Relaxed point defects in Pb5Zr2Ti3O15 (Pmm2)

Each is one defect in a periodic cell, named by the atoms that it adds and removes. Nearby atoms may have rearranged, and its site needn't be the most stable one. Unless it was free, the lattice is the bulk crystal's, which may come from another functional.

One O vacancy (O74Pb25Ti15Zr10, charge +2), loosely relaxed in r2SCAN:
124
Lattice="7.9721 0 -4.3555 3.986 0 8.711 3.986 -19.749 0" pbc="T T T"
O 7.975 -2.113 -2.872
O 9.941 -15.575 -2.805
O 7.963 -13.695 -2.79
O 9.95 -11.78 -2.845
O 7.968 -9.873 -2.791
O 9.962 -7.961 -2.836
O 7.969 -6.038 -2.793
O 6.037 -0.002 -2.797
Zr 5.97 -2.104 -2.493
Zr 10.01 -17.692 -2.424
O 12.044 -17.516 -2.378
Ti 9.94 -13.678 -2.392
Ti 9.955 -9.872 -2.408
Ti 5.972 -6.068 -2.415
Ti 9.959 -6.057 -2.414
O 5.944 -13.702 -0.669
O 5.977 -6.051 -0.652
O 5.814 -17.678 -0.621
O 9.944 -13.703 -0.624
O 5.976 -9.869 -0.649
O 9.968 -9.865 -0.647
O 9.956 -6.01 -0.646
O 10.045 -2.076 -0.493
O 1.953 -2.014 -0.497
O 5.925 -1.9 -0.516
O 9.823 -17.788 -0.445
Pb 11.945 -15.559 -0.057
Pb 4.199 -0.191 -0.146
Pb 7.912 -0.04 -0.056
Pb 8.041 -15.495 -0.039
Pb 3.902 -15.44 -0.032
Pb 3.977 -11.753 -0.023
Pb 7.961 -11.751 -0.02
Pb 11.976 -11.754 -0.036
Pb 3.98 -7.99 -0.022
Pb 7.965 -7.993 -0.026
Pb 3.96 -4.219 -0.023
Pb 8.002 -4.235 -0.043
Zr 5.957 -17.725 1.334
O 12.036 -17.683 1.353
O 4 -2.071 1.442
O 7.962 -2.037 1.43
O 13.973 -19.711 1.497
O 5.986 -15.562 1.469
O 10.005 -15.58 1.469
O 7.992 -13.692 1.541
O 11.975 -13.691 1.537
O 5.981 -11.779 1.493
O 9.98 -11.773 1.507
O 5.98 -7.966 1.51
O 9.974 -7.96 1.508
O 7.977 -6.045 1.538
O 2.007 -4.163 1.497
O 5.989 -4.164 1.489
O 9.954 -4.15 1.521
O 5.978 -0.011 1.544
O 5.949 -19.736 1.64
O 3.965 -13.679 1.567
O 3.981 -9.873 1.567
O 7.977 -9.87 1.567
O 11.964 -9.869 1.553
O 3.99 -6.045 1.558
O 7.925 -17.56 1.744
Zr 9.96 -17.674 1.845
Zr 9.945 -2.061 1.842
Ti 5.975 -13.708 1.921
Ti 9.989 -13.671 1.924
Ti 5.971 -9.882 1.937
Ti 9.963 -9.873 1.941
Ti 5.976 -6.066 1.93
Ti 9.965 -6.063 1.947
Zr 5.988 -2.116 1.907
Zr 2.008 -2.048 1.884
Zr 13.981 -17.678 2.024
O 5.992 -13.704 3.691
O 9.974 -13.709 3.688
O 13.99 -13.746 3.668
O 5.973 -9.883 3.701
O 9.98 -9.87 3.702
O 6.012 -6.024 3.696
O 9.945 -6.043 3.709
O 10.112 -17.686 3.826
O 10.064 -1.953 3.835
O 5.917 -2.038 3.863
O 14.094 -17.689 3.957
Pb 7.988 -15.501 4.236
Pb 11.847 -0.324 4.209
Pb 4.006 -0.19 4.232
Pb 11.933 -19.72 4.35
Pb 7.957 -11.756 4.317
Pb 11.947 -11.766 4.331
Pb 3.98 -7.991 4.334
Pb 7.965 -7.993 4.328
Pb 11.949 -7.995 4.335
Pb 7.943 -4.255 4.318
Pb 3.959 -4.178 4.324
Pb 11.981 -4.207 4.328
Pb 11.953 -15.587 4.357
O 7.885 -17.657 5.584
O 5.984 -15.627 5.813
O 9.946 -15.584 5.805
O 3.986 -2.043 5.84
O 7.975 -1.994 5.805
O 5.938 -0.007 5.823
O 11.953 -17.699 5.857
O 7.969 -13.707 5.866
O 5.985 -11.785 5.861
O 9.959 -11.781 5.855
O 7.969 -9.87 5.922
O 5.975 -7.964 5.864
O 9.964 -7.969 5.861
O 7.968 -6.056 5.897
O 3.987 -6.036 5.926
O 6.002 -4.16 5.872
O 9.938 -4.164 5.87
Zr 9.909 -17.682 6.049
Zr 5.989 -2.09 6.241
Ti 5.974 -13.71 6.254
Ti 9.948 -13.686 6.279
Ti 5.973 -9.878 6.303
Ti 9.955 -9.876 6.299
Ti 5.962 -6.067 6.298
O 5.973 -9.87 8.064
O 5.987 -6.037 8.064

One Zr vacancy (O75Pb25Ti15Zr9, charge -4), relaxed in r2SCAN:
124
Lattice="7.9721 0 -4.3555 3.986 0 8.711 3.986 -19.749 0" pbc="T T T"
O 9.972 -11.776 -2.889
O 9.965 -7.994 -2.907
O 7.967 -6.114 -2.855
O 7.96 -2.145 -2.851
O 10.024 -15.584 -2.794
O 8.005 -13.676 -2.848
O 7.977 -9.885 -2.827
O 11.958 -17.807 -2.659
O 5.855 -0.023 -2.714
Zr 9.893 -17.681 -2.477
Ti 9.969 -9.886 -2.458
Ti 5.95 -6.051 -2.461
Ti 9.961 -6.087 -2.453
Ti 9.976 -13.709 -2.429
Zr 5.995 -2.06 -2.383
O 5.978 -13.692 -0.681
O 9.982 -13.662 -0.665
O 5.982 -9.875 -0.698
O 9.975 -9.881 -0.698
O 5.976 -6.097 -0.696
O 9.973 -6.098 -0.689
Pb 12.248 -19.064 -0.611
O 5.922 -17.808 -0.649
O 9.992 -17.718 -0.464
O 2.063 -2.095 -0.453
O 5.959 -2.221 -0.43
O 9.972 -2.179 -0.446
Pb 3.973 -11.818 -0.056
Pb 7.959 -11.819 -0.067
Pb 3.989 -7.944 -0.074
Pb 7.971 -7.948 -0.059
Pb 7.64 -19.365 0.002
Pb 11.926 -15.507 -0.006
Pb 11.94 -11.772 -0.031
Pb 4.03 -4.092 -0.021
Pb 7.976 -4.116 0.006
Pb 4.214 -19.445 0.103
Pb 4.231 -15.916 0.185
Pb 7.789 -15.743 0.16
O 6.003 -11.753 1.434
O 5.979 -7.986 1.444
O 11.994 -17.57 1.487
O 9.95 -15.572 1.516
O 11.94 -13.665 1.53
O 9.969 -11.768 1.464
O 3.995 -9.885 1.521
O 7.981 -9.869 1.51
O 11.962 -9.877 1.538
O 9.985 -7.985 1.461
O 3.978 -6.1 1.535
O 1.927 -4.234 1.465
O 6 -4.238 1.512
O 9.983 -4.219 1.509
O 7.971 -17.705 1.569
O 6.026 -15.455 1.593
O 4 -13.62 1.602
O 7.987 -13.637 1.567
O 7.983 -6.122 1.555
O 7.984 -2.337 1.555
O 13.936 -19.715 1.704
O 4.005 -2.376 1.652
O 2.087 -0.127 1.695
O 5.914 0.001 1.7
Zr 10.002 -17.7 1.836
Zr 6.001 -2 1.819
Zr 9.969 -1.969 1.809
Ti 9.926 -13.686 1.929
Ti 5.975 -9.869 1.892
Ti 9.951 -9.872 1.903
Ti 5.977 -6.064 1.934
Ti 9.974 -6.055 1.925
Zr 1.998 -2.165 1.922
Zr 13.972 -17.702 2.004
Ti 5.93 -13.646 1.968
Pb 7.647 -19.225 3.55
O 9.994 -13.662 3.691
O 13.933 -13.66 3.708
O 5.993 -9.882 3.652
O 9.948 -9.886 3.663
O 5.975 -6.107 3.699
O 10.008 -6.09 3.693
O 9.796 -17.682 3.83
O 5.969 -13.659 3.756
O 6.193 -2.129 3.84
O 9.78 -2.09 3.829
O 14.136 -17.7 3.987
O 6.072 -17.697 4.065
Pb 7.63 -15.751 4.152
Pb 7.956 -3.942 4.207
Pb 7.971 -11.789 4.32
Pb 11.947 -11.794 4.312
Pb 3.994 -7.939 4.309
Pb 7.966 -7.943 4.302
Pb 11.948 -7.945 4.289
Pb 11.916 -4.123 4.325
Pb 8.009 -0.311 4.27
Pb 11.937 -15.503 4.354
Pb 3.972 -4.093 4.353
O 11.937 -17.515 5.766
O 5.974 -11.77 5.841
O 9.974 -11.786 5.82
O 5.988 -7.989 5.812
O 9.974 -7.994 5.807
O 7.945 -17.442 5.926
O 5.927 -15.55 5.877
O 10.027 -15.563 5.851
O 7.956 -13.657 5.931
O 7.975 -9.889 5.878
O 4.004 -6.089 5.879
O 7.988 -6.129 5.911
O 6.027 -4.178 5.876
O 9.993 -4.172 5.872
O 7.985 -2.181 5.874
O 6.123 -0.03 5.949
Zr 9.93 -17.727 6.016
O 3.992 -2.305 5.956
Ti 6.003 -13.687 6.305
Ti 9.899 -13.738 6.267
Ti 5.976 -9.871 6.268
Ti 9.968 -9.882 6.254
Ti 6.007 -6.035 6.255
Zr 5.956 -2.043 6.295
O 6 -9.879 8.027
O 5.977 -6.097 8.018

One Ti vacancy (O75Pb25Ti14Zr10, charge -4), loosely relaxed in r2SCAN:
124
Lattice="7.9721 0 -4.3555 3.986 0 8.711 3.986 -19.749 0" pbc="T T T"
O 11.94 -17.651 -2.929
O 9.957 -7.954 -2.881
O 9.828 -15.627 -2.793
O 9.925 -11.743 -2.813
O 7.965 -9.825 -2.812
O 7.981 -6.048 -2.821
O 7.986 -2.334 -2.81
O 6.165 -0.009 -2.744
Zr 5.993 -2.041 -2.518
Zr 9.952 -17.667 -2.415
Ti 9.903 -13.685 -2.381
Ti 9.952 -9.863 -2.396
Ti 9.97 -6.055 -2.438
Ti 5.993 -6.036 -2.449
O 6.042 -13.783 -0.753
O 5.983 -9.829 -0.696
O 9.975 -6.055 -0.672
O 6.002 -6.038 -0.688
O 9.959 -13.739 -0.598
O 9.952 -9.82 -0.642
O 6.031 -17.688 -0.52
O 2.004 -2.24 -0.52
O 9.978 -2.168 -0.518
O 6.041 -2.094 -0.532
O 9.996 -17.802 -0.45
Pb 12.014 -15.26 -0.176
Pb 12.131 -11.8 -0.089
Pb 7.962 -7.978 -0.054
Pb 3.929 -4.102 -0.087
Pb 7.955 -4.092 -0.074
Pb 7.958 -19.652 -0.033
Pb 7.741 -15.437 -0.037
Pb 3.983 -7.984 -0.041
Pb 7.853 -0.064 -0.02
Pb 4.182 -15.419 0.145
Pb 4.1 -11.856 0.158
Pb 7.831 -11.881 0.161
O 5.979 -7.939 1.445
O 3.981 -2.194 1.436
O 7.972 -17.786 1.542
O 11.937 -13.59 1.541
O 5.972 -11.612 1.518
O 9.991 -7.955 1.466
O 4.001 -6.069 1.531
O 7.982 -6.076 1.522
O 2.043 -4.204 1.48
O 6.024 -4.169 1.491
O 9.944 -4.17 1.506
O 7.973 -2.055 1.488
O 2.016 -0.062 1.527
O 5.876 -0.06 1.489
O 10.106 -0.063 1.517
O 6.052 -15.727 1.593
O 10.161 -15.619 1.648
O 8.165 -13.79 1.608
O 3.753 -13.719 1.572
O 9.94 -11.752 1.552
O 11.972 -9.856 1.552
O 3.966 -9.816 1.593
O 7.98 -9.802 1.586
O 11.954 -18.109 1.651
O 13.736 -15.63 1.71
Zr 13.947 -17.643 1.758
Zr 5.946 -17.776 1.911
Zr 9.979 -17.627 1.851
Ti 9.969 -9.877 1.912
Ti 9.939 -6.052 1.907
Ti 5.969 -6.046 1.904
Zr 1.984 -2.084 1.867
Zr 5.954 -2.092 1.885
Zr 9.986 -2.065 1.875
Ti 10.054 -13.669 1.977
Ti 5.991 -9.837 1.97
Pb 7.478 -15.121 3.463
O 13.796 -13.681 3.686
O 9.957 -9.835 3.679
O 5.988 -6.063 3.668
O 9.942 -6.077 3.671
O 10.05 -17.898 3.846
O 13.935 -17.925 3.805
O 10.038 -13.682 3.768
O 6.001 -9.864 3.761
O 5.945 -2.09 3.847
O 5.913 -17.693 3.893
O 10.081 -2.044 3.852
Pb 11.896 -19.47 4.114
Pb 15.711 -19.516 4.135
O 5.89 -13.738 4.143
Pb 12.063 -15.433 4.217
Pb 12.026 -11.772 4.292
Pb 7.925 -11.691 4.346
Pb 3.966 -7.952 4.325
Pb 11.953 -7.95 4.311
Pb 7.991 -7.937 4.308
Pb 3.972 -4.11 4.307
Pb 7.969 -4.138 4.329
Pb 11.977 -4.082 4.288
Pb 8.045 -19.725 4.351
O 11.942 -13.635 5.842
O 9.944 -11.76 5.837
O 9.966 -7.951 5.815
O 5.978 -7.946 5.842
O 5.997 -4.182 5.808
O 9.942 -4.184 5.81
O 4.007 -2.207 5.814
O 7.991 -2.201 5.845
O 11.978 -17.908 5.87
O 7.978 -17.837 5.922
O 10.118 -15.605 5.89
O 6.006 -11.729 5.904
O 7.976 -9.836 5.879
O 7.971 -6.056 5.871
O 3.989 -6.043 5.885
O 5.924 -0.034 5.933
O 7.979 -13.696 5.995
Zr 9.959 -17.619 6.208
Ti 6.067 -13.724 6.229
Ti 9.929 -13.736 6.156
Zr 6.007 -2.056 6.224
Ti 9.979 -9.875 6.262
Ti 5.977 -9.845 6.298
Ti 5.97 -6.045 6.263
O 5.998 -6.034 8.028
O 5.984 -9.823 8.058

One Pb vacancy (O75Pb24Ti15Zr10, charge -2), loosely relaxed in r2SCAN:
124
Lattice="7.9721 0 -4.3555 3.986 0 8.711 3.986 -19.749 0" pbc="T T T"
O 9.966 -11.781 -2.893
O 9.972 -7.972 -2.895
O 9.954 -15.546 -2.829
O 7.956 -13.671 -2.8
O 7.971 -9.879 -2.835
O 7.975 -6.068 -2.805
O 11.95 -17.476 -2.75
O 7.962 -2.278 -2.746
O 5.673 -0.002 -2.678
Zr 9.967 -17.733 -2.525
Ti 9.959 -9.875 -2.462
Zr 5.979 -2.021 -2.509
Ti 9.963 -13.7 -2.413
Ti 5.971 -6.051 -2.406
Ti 9.979 -6.039 -2.428
O 5.952 -13.706 -0.681
O 10.004 -13.679 -0.65
O 5.981 -9.88 -0.696
O 9.972 -9.883 -0.703
O 9.986 -6.067 -0.661
O 6.012 -6.067 -0.643
O 10.007 -1.815 -0.551
O 9.866 -17.735 -0.513
O 6.07 -17.513 -0.464
O 2.067 -2.251 -0.461
O 5.899 -2.027 -0.503
Pb 8.183 -19.718 -0.16
Pb 7.941 -15.733 -0.068
Pb 7.967 -11.801 -0.053
Pb 11.948 -11.785 -0.059
Pb 3.973 -7.956 -0.051
Pb 7.967 -7.967 -0.063
Pb 3.944 -4.024 -0.058
Pb 3.986 -15.623 0.013
Pb 11.938 -15.615 -0.043
Pb 3.986 -11.802 -0.049
Pb 7.948 -4.132 -0.042
Pb 8.053 -0.009 -0.036
O 11.98 -17.685 1.421
O 7.995 -2.063 1.425
O 6.01 -15.568 1.545
O 10.049 -15.591 1.524
O 3.993 -13.682 1.544
O 7.995 -13.671 1.548
O 11.98 -13.681 1.501
O 5.989 -11.783 1.457
O 9.987 -11.777 1.461
O 3.994 -9.875 1.515
O 7.984 -9.888 1.514
O 11.962 -9.877 1.527
O 6.002 -7.979 1.455
O 9.973 -7.974 1.473
O 4.008 -6.082 1.549
O 7.995 -6.076 1.499
O 2.019 -4.185 1.55
O 6.068 -4.164 1.529
O 9.959 -4.136 1.458
O 2.246 0 1.542
O 8.006 -17.522 1.559
O 4.015 -2.248 1.572
O 5.953 0 1.555
O 9.93 -0.001 1.597
Zr 5.961 -17.758 1.786
Zr 1.976 -1.989 1.782
Zr 9.985 -17.675 1.922
Ti 5.996 -13.713 1.926
Ti 9.944 -13.7 1.904
Ti 5.98 -9.879 1.892
Ti 9.965 -9.874 1.905
Ti 5.96 -6.053 1.902
Ti 9.952 -6.054 1.891
Zr 5.991 -2.075 1.91
Zr 13.963 -17.685 1.964
Zr 9.979 -2.066 1.967
O 5.998 -13.687 3.692
O 9.954 -13.669 3.666
O 13.953 -13.698 3.654
O 5.988 -9.867 3.652
O 9.965 -9.878 3.665
O 5.97 -6.091 3.665
O 9.966 -6.054 3.651
O 6.031 -17.93 3.805
O 10.077 -17.77 3.889
O 13.868 -17.569 3.908
O 9.876 -2.174 3.91
O 6.096 -1.974 3.882
Pb 7.663 -19.745 4.15
Pb 7.954 -15.617 4.334
Pb 7.968 -11.784 4.293
Pb 11.946 -11.804 4.306
Pb 3.992 -7.958 4.293
Pb 11.948 -7.95 4.312
Pb 7.96 -7.946 4.308
Pb 3.97 -4.134 4.333
Pb 7.815 -0.03 4.317
Pb 11.976 -15.643 4.354
Pb 7.989 -4.108 4.352
Pb 11.953 -4.127 4.372
O 5.973 -15.614 5.816
O 9.903 -15.577 5.833
O 7.956 -13.691 5.85
O 5.987 -11.774 5.832
O 9.946 -11.78 5.824
O 5.963 -7.967 5.828
O 9.965 -7.969 5.826
O 5.926 -4.173 5.832
O 3.979 -2.109 5.847
O 7.964 -17.645 5.852
O 11.938 -17.443 5.917
O 7.969 -9.86 5.883
O 3.974 -6.057 5.853
O 7.956 -6.079 5.915
O 9.947 -4.204 5.887
O 7.948 -2.293 5.907
O 6.225 -0.003 6.069
Ti 5.964 -13.696 6.248
Zr 9.949 -17.704 6.282
Ti 9.953 -13.709 6.266
Ti 5.969 -9.872 6.265
Ti 9.954 -9.876 6.255
Ti 5.97 -6.041 6.272
Zr 5.959 -2.05 6.292
O 5.979 -9.869 8.025
O 5.958 -6.042 8.036

One interstitial O atom (O76Pb25Ti15Zr10, charge -2), loosely relaxed in r2SCAN:
126
Lattice="7.9721 0 -4.3555 3.986 0 8.711 3.986 -19.749 0" pbc="T T T"
Pb 11.944 -19.626 -4.323
O 9.932 -11.737 -2.904
O 9.953 -7.955 -2.893
O 11.998 -17.576 -2.812
O 9.956 -15.56 -2.805
O 7.968 -13.66 -2.848
O 7.965 -9.847 -2.841
O 7.974 -6.043 -2.814
O 7.96 -2.319 -2.82
O 10.127 -19.735 -2.747
Ti 9.953 -9.844 -2.452
Zr 5.98 -2.029 -2.477
Zr 9.967 -17.683 -2.448
Ti 9.956 -13.641 -2.442
Ti 5.963 -6.039 -2.428
Ti 9.953 -6.03 -2.439
O 5.989 -13.629 -0.675
O 9.948 -13.605 -0.679
O 5.982 -9.862 -0.705
O 9.953 -9.856 -0.691
O 5.956 -6.07 -0.664
O 9.97 -6.051 -0.674
O 9.963 -2.073 -0.455
O 2.023 -1.975 -0.484
O 5.958 -1.964 -0.471
O 9.818 -17.773 -0.439
O 6.144 -17.736 -0.396
Pb 3.951 -0.272 -0.219
Pb 3.983 -11.751 -0.059
Pb 11.952 -11.752 -0.052
Pb 7.966 -11.73 -0.054
Pb 3.974 -7.935 -0.064
Pb 7.96 -7.936 -0.051
Pb 12.009 -19.573 -0.043
Pb 3.948 -15.615 0.048
Pb 11.993 -15.604 -0.002
Pb 7.968 -15.436 -0.04
Pb 3.973 -4.134 -0.008
Pb 7.999 -4.112 -0.022
O 10.143 -15.511 1.408
O 11.919 -17.565 1.477
O 5.802 -15.507 1.459
O 7.973 -13.651 1.512
O 3.94 -13.595 1.538
O 12 -13.608 1.513
O 9.98 -11.754 1.475
O 5.967 -11.75 1.465
O 3.979 -9.855 1.535
O 7.975 -9.858 1.53
O 11.963 -9.852 1.52
O 5.988 -7.963 1.465
O 9.963 -7.956 1.468
O 3.983 -6.093 1.523
O 7.971 -6.035 1.53
O 2.059 -4.164 1.513
O 5.912 -4.165 1.505
O 10.014 -4.184 1.48
O 3.984 -2.06 1.488
O 7.992 -2.371 1.566
O 13.79 -19.731 1.662
O 1.599 -0.035 1.656
O 6.454 -0.031 1.72
O 7.99 -18.939 1.781
Zr 6.206 -17.705 1.841
Zr 9.738 -17.697 1.774
Zr 13.92 -17.65 1.948
Ti 5.957 -13.685 1.911
Ti 9.994 -13.693 1.895
Ti 5.969 -9.857 1.909
Ti 9.963 -9.857 1.908
Ti 5.967 -6.036 1.917
Ti 9.969 -6.04 1.911
Zr 1.959 -2.037 1.932
Zr 6.013 -2.033 1.888
Zr 9.964 -2.029 1.913
O 7.979 -16.572 1.95
O 6.025 -13.698 3.677
O 9.965 -13.737 3.664
O 13.925 -13.666 3.692
O 5.986 -9.858 3.669
O 9.972 -9.851 3.667
O 5.973 -6.067 3.677
O 9.976 -6.035 3.677
O 9.917 -17.853 3.827
O 6.102 -17.769 3.874
O 13.969 -17.64 3.913
O 10.003 -2.167 3.89
O 6.018 -1.96 3.878
Pb 11.642 -19.579 4.086
Pb 7.934 -19.548 4.186
Pb 7.956 -15.627 4.271
Pb 7.96 -11.768 4.295
Pb 11.949 -11.755 4.293
Pb 3.987 -7.926 4.294
Pb 7.963 -7.928 4.29
Pb 11.955 -7.924 4.299
Pb 3.959 -4.087 4.348
Pb 7.997 -4.059 4.335
Pb 11.899 -4.085 4.323
Pb 11.952 -15.568 4.352
O 11.961 -17.628 5.801
O 6.002 -11.751 5.816
O 9.977 -11.764 5.801
O 5.987 -7.957 5.808
O 9.968 -7.953 5.817
O 5.956 -15.561 5.888
O 10.006 -15.585 5.911
O 7.982 -13.628 5.934
O 7.981 -9.857 5.864
O 3.998 -6.072 5.881
O 7.97 -6.068 5.88
O 5.975 -4.155 5.855
O 9.934 -4.179 5.875
O 3.98 -2.192 5.899
O 7.975 -2.189 5.904
O 10.043 -19.716 5.968
O 7.984 -17.673 5.964
Ti 5.977 -9.85 6.25
Ti 9.96 -9.854 6.244
Zr 5.963 -2.029 6.231
Zr 9.991 -17.66 6.337
Ti 5.988 -13.665 6.284
Ti 9.928 -13.673 6.274
Ti 5.984 -6.03 6.265
O 5.978 -9.846 8.009
O 6.002 -6.06 8.028

One interstitial O atom (O76Pb25Ti15Zr10, charge -1, atomic moments summing to 0.9 μB), loosely relaxed in r2SCAN:
126
Lattice="7.9721 0 -4.3555 3.986 0 8.711 3.986 -19.749 0" pbc="T T T"
O 9.933 -11.746 -2.89
O 9.954 -7.954 -2.882
O 7.957 -2.25 -2.884
O 10.108 -19.739 -2.756
O 11.97 -17.57 -2.815
O 9.96 -15.558 -2.81
O 7.967 -13.674 -2.837
O 7.967 -9.847 -2.833
O 7.977 -6.032 -2.807
Zr 5.972 -2.04 -2.472
Zr 9.953 -17.688 -2.442
Ti 9.966 -13.649 -2.43
Ti 9.951 -9.848 -2.442
Ti 5.96 -6.041 -2.424
Ti 9.948 -6.033 -2.435
O 6.008 -13.657 -0.674
O 9.944 -13.634 -0.665
O 5.987 -9.863 -0.691
O 9.952 -9.857 -0.681
O 5.945 -6.058 -0.66
O 9.971 -6.047 -0.671
O 2.06 -1.982 -0.504
O 9.908 -2.047 -0.46
O 5.927 -1.949 -0.472
O 6.128 -17.693 -0.411
O 9.845 -17.745 -0.44
Pb 3.911 -0.294 -0.269
Pb 12.049 -19.642 -0.061
Pb 7.957 -15.452 -0.092
Pb 3.973 -7.946 -0.053
Pb 3.935 -15.611 0.031
Pb 11.996 -15.576 -0.013
Pb 3.981 -11.748 -0.043
Pb 7.968 -11.736 -0.046
Pb 11.954 -11.745 -0.044
Pb 7.957 -7.944 -0.039
Pb 3.957 -4.168 -0.019
Pb 8.001 -4.129 -0.013
O 10.126 -15.53 1.447
O 11.959 -17.542 1.471
O 5.828 -15.526 1.482
O 7.977 -13.697 1.52
O 12.001 -13.625 1.519
O 5.982 -11.76 1.472
O 9.971 -11.761 1.484
O 3.98 -9.864 1.542
O 7.973 -9.857 1.539
O 11.96 -9.857 1.533
O 5.983 -7.962 1.474
O 9.957 -7.954 1.484
O 3.978 -6.089 1.522
O 7.96 -6.028 1.54
O 5.888 -4.15 1.523
O 9.998 -4.186 1.47
O 2.066 -4.146 1.527
O 7.985 -2.341 1.536
O 3.978 -1.924 1.52
O 3.951 -13.608 1.552
O 1.625 -0.027 1.607
O 13.805 -19.731 1.665
O 6.456 -0.019 1.712
O 7.993 -18.779 1.761
Zr 6.075 -17.705 1.831
Zr 9.876 -17.696 1.766
Zr 13.939 -17.652 1.945
O 7.982 -16.734 1.921
Ti 5.959 -13.687 1.916
Ti 9.984 -13.694 1.903
Ti 5.97 -9.859 1.914
Ti 9.961 -9.858 1.916
Ti 5.959 -6.034 1.922
Ti 9.963 -6.042 1.922
Zr 1.96 -2.045 1.931
Zr 6.006 -2.033 1.879
Zr 9.961 -2.035 1.898
O 6.023 -13.688 3.681
O 9.96 -13.719 3.67
O 13.936 -13.676 3.692
O 5.983 -9.857 3.675
O 9.971 -9.85 3.677
O 5.958 -6.07 3.682
O 9.973 -6.023 3.687
O 9.947 -17.878 3.821
O 6.062 -17.812 3.857
O 13.995 -17.617 3.904
O 9.986 -2.168 3.876
O 6.055 -1.93 3.874
Pb 11.652 -19.647 4.098
Pb 7.95 -19.492 4.195
Pb 7.971 -15.575 4.323
Pb 11.967 -15.573 4.345
Pb 7.964 -11.758 4.301
Pb 11.952 -11.757 4.302
Pb 3.989 -7.934 4.305
Pb 7.962 -7.935 4.301
Pb 11.949 -7.935 4.31
Pb 3.958 -4.135 4.344
Pb 8.003 -4.065 4.32
Pb 11.886 -4.096 4.312
Pb 15.884 -19.716 4.37
O 11.959 -17.599 5.807
O 6.003 -11.751 5.828
O 9.976 -11.763 5.819
O 5.984 -7.956 5.827
O 9.975 -7.951 5.827
O 5.983 -4.157 5.839
O 7.991 -17.669 5.894
O 5.991 -15.559 5.864
O 9.979 -15.583 5.88
O 7.985 -13.637 5.917
O 7.98 -9.852 5.883
O 3.993 -6.058 5.888
O 7.972 -6.062 5.886
O 9.945 -4.171 5.878
O 3.974 -2.199 5.878
O 7.975 -2.166 5.891
O 10.046 -19.719 5.985
Zr 5.953 -2.043 6.208
Zr 9.997 -17.662 6.326
Ti 5.985 -13.661 6.284
Ti 9.947 -13.672 6.273
Ti 5.976 -9.85 6.265
Ti 9.96 -9.856 6.259
Ti 5.991 -6.028 6.268
O 5.979 -9.854 8.025
O 6.021 -6.032 8.034

One interstitial Zr atom (O75Pb25Ti15Zr11, charge +4), loosely relaxed in r2SCAN:
126
Lattice="7.9721 0 -4.3555 3.986 0 8.711 3.986 -19.749 0" pbc="T T T"
O 11.965 -17.546 -2.861
O 9.969 -7.926 -2.868
O 9.925 -15.608 -2.779
O 9.916 -11.783 -2.829
O 7.979 -2.12 -2.832
O 6.021 -0.041 -2.788
O 7.956 -9.876 -2.746
O 7.975 -6.039 -2.749
O 7.929 -13.638 -2.59
Zr 9.975 -17.786 -2.503
Ti 10.021 -13.796 -2.464
Ti 10.033 -9.802 -2.516
Ti 5.993 -6.034 -2.389
Ti 9.972 -6.036 -2.388
Zr 5.973 -2.092 -2.418
Pb 8.256 -11.807 -0.841
O 10.08 -13.67 -0.656
O 10.054 -9.839 -0.745
O 5.983 -6.051 -0.621
O 9.985 -6.052 -0.62
O 10.068 -17.624 -0.522
O 5.932 -17.537 -0.52
O 5.848 -13.85 -0.512
O 6.091 -9.712 -0.533
O 1.94 -2.036 -0.461
O 5.972 -2.049 -0.444
O 9.973 -2.026 -0.433
Pb 11.989 -15.983 -0.254
Pb 3.911 -15.926 -0.21
Pb 8.013 -15.893 -0.209
Pb 12.157 -11.707 -0.163
Pb 4.01 -7.839 -0.08
Pb 3.942 -11.787 -0.034
Pb 8.023 -7.889 -0.036
Pb 4.001 -4.161 0.014
Pb 7.972 -4.14 0.016
Pb 4.01 -0.147 -0.029
Pb 7.987 -0.107 -0.021
O 7.982 -13.642 1.018
O 9.863 -11.732 1.336
O 7.988 -17.762 1.419
O 6.07 -11.739 1.354
O 11.954 -17.619 1.471
O 9.945 -15.641 1.492
Ti 10.144 -13.816 1.531
O 3.993 -9.873 1.455
O 11.978 -9.915 1.53
O 9.965 -7.967 1.525
O 6.03 -7.928 1.529
O 9.998 -4.162 1.544
O 7.977 -2.105 1.521
O 3.987 -2.037 1.495
O 1.953 -0.048 1.526
O 6.029 -0.022 1.541
O 6.084 -15.66 1.627
Ti 5.869 -13.871 1.558
O 3.99 -13.683 1.563
O 12.004 -13.642 1.6
O 4.012 -6.053 1.593
O 7.99 -6.025 1.586
O 2.028 -4.161 1.551
O 5.979 -4.157 1.572
O 9.935 -0.003 1.598
O 7.994 -9.99 1.741
Zr 13.96 -17.686 1.833
Ti 5.941 -9.806 1.818
Zr 5.989 -17.774 1.862
Zr 9.969 -17.733 1.918
Ti 10.05 -9.837 1.91
Zr 5.983 -2.084 1.93
Zr 9.968 -2.079 1.937
Ti 5.995 -6.039 1.992
Ti 9.962 -6.045 1.98
Zr 1.999 -2.101 1.959
Zr 7.964 -12.064 2.236
O 9.476 -13.45 3.219
O 6.511 -13.421 3.257
O 5.891 -9.943 3.596
O 10.077 -9.954 3.668
O 9.944 -6.052 3.745
O 5.853 -17.694 3.847
O 13.924 -17.498 3.842
O 13.897 -13.756 3.844
O 6.008 -6.076 3.76
O 10.089 -17.737 3.883
O 10.059 -2.069 3.907
O 6.015 -1.922 3.904
Pb 7.946 -15.337 4.168
Pb 12.007 -15.819 4.281
Pb 11.903 -11.771 4.293
Pb 4.009 -7.924 4.298
Pb 11.926 -7.908 4.338
Pb 7.831 -0.136 4.299
Pb 7.947 -7.962 4.374
Pb 3.953 -4.182 4.37
Pb 7.986 -4.195 4.358
Pb 11.955 -4.145 4.354
Pb 3.977 -0.096 4.355
Pb 8.003 -11.646 4.95
O 7.958 -17.707 5.802
O 6.01 -15.534 5.846
O 9.923 -15.532 5.808
O 3.994 -2.03 5.847
O 11.962 -17.57 5.905
O 5.951 -7.982 5.916
O 9.97 -7.955 5.876
O 3.986 -6.053 5.939
O 7.967 -6.081 5.925
O 5.977 -4.16 5.882
O 9.941 -4.171 5.897
O 7.975 -2.074 5.851
O 7.958 -13.652 6.009
O 5.979 -11.767 6.011
O 6.012 -0.001 5.953
O 9.959 -11.771 6.104
Zr 9.929 -17.684 6.195
O 7.954 -9.805 6.201
Ti 5.969 -6.039 6.317
Zr 5.985 -2.097 6.277
Ti 9.981 -13.776 6.446
Ti 5.936 -13.747 6.439
Ti 5.901 -9.824 6.436
Ti 10.041 -9.779 6.439
O 6.002 -6.022 8.08
O 5.821 -9.87 8.19
Pb 4.008 -0.279 8.628
